Computed properties of Ba4Zn2AsP3 (P1)

This crystal was modelled from Ba2HgAs2 (Cmc21; itself a constructed crystal) by replacing 75% of the As by P in an ordered pattern, then rearranging the P and As atoms into a pattern of space group P1, then replacing Hg by Zn.

How was it computed?
PBEsol: plane-wave DFT (GPAW), gave the structure
HSE06: hybrid DFT (VASP), at the PBEsol geometry

Computing times, on virtual CPUs of a shared Intel Xeon server
Method | k-points | One run
PBEsol (GPAW) | 3×3×3 | 5.1 min on 8 CPUs
r2SCAN (VASP) | 3×3×3 | not given
HSE06 (VASP) | 2×2×2 | not given
r2SCAN0 (VASP) | 2×2×2 | not given
One run is the wall time to compute the 20-atom cell from scratch, at fixed geometry with those k-points, plus any analysis of its bands, orbitals and charges, which differs between methods.

The formation energy's elemental references include orthorhombic P.

Where are the atoms?
The crystal is triclinic (P1). Its primitive cell in extended XYZ format, in Å:
20
Lattice="-2.1413 -8.8081 -0.0182 8.5619 0.0008 0.0009 -4.2802 -0.0269 7.7904" pbc="T T T"
P 2.14 -6.003 1.783
P -2.141 -5.998 1.805
P 4.283 -2.85 5.684
P 2.14 -1.287 2.529
P 6.424 -1.328 2.503
P -4.29 -7.559 6.409
As -0.004 -2.862 5.751
As 0.01 -7.584 6.34
Ba 2.175 -8.255 3.992
Ba -2.173 -8.287 4.001
Ba 4.262 -0.541 0.186
Ba 0.022 -0.603 0.147
Ba 2.177 -5.132 6.541
Ba -2.177 -5.153 6.523
Ba 4.268 -3.711 2.614
Ba 0.011 -3.73 2.647
Zn 2.19 -1.977 4.828
Zn -2.189 -2.047 4.791
Zn 4.293 -6.791 0.936
Zn -0.014 -6.808 0.915

What does the calculation predict?
Method | Band gap (eV) | Formation energy (eV/atom) | Volume per atom (Å³)
PBEsol | 0.13 | −0.896 | 29.38
HSE06 | 0.80 | n/a | n/a

r2SCAN0 typically makes a semiconductor's gap 0.7 eV too wide. The hybrid r2SCAN0 in the program VASP disagrees on the band gap, giving 1.58 eV. The machine-learned potential SevenNet-0 disagrees on the volume per atom, giving 31.61 Å³.

What is known of its stability?
At 0 K, the machine-learned potential SevenNet-0 finds no imaginary vibration in a supercell of 40 atoms.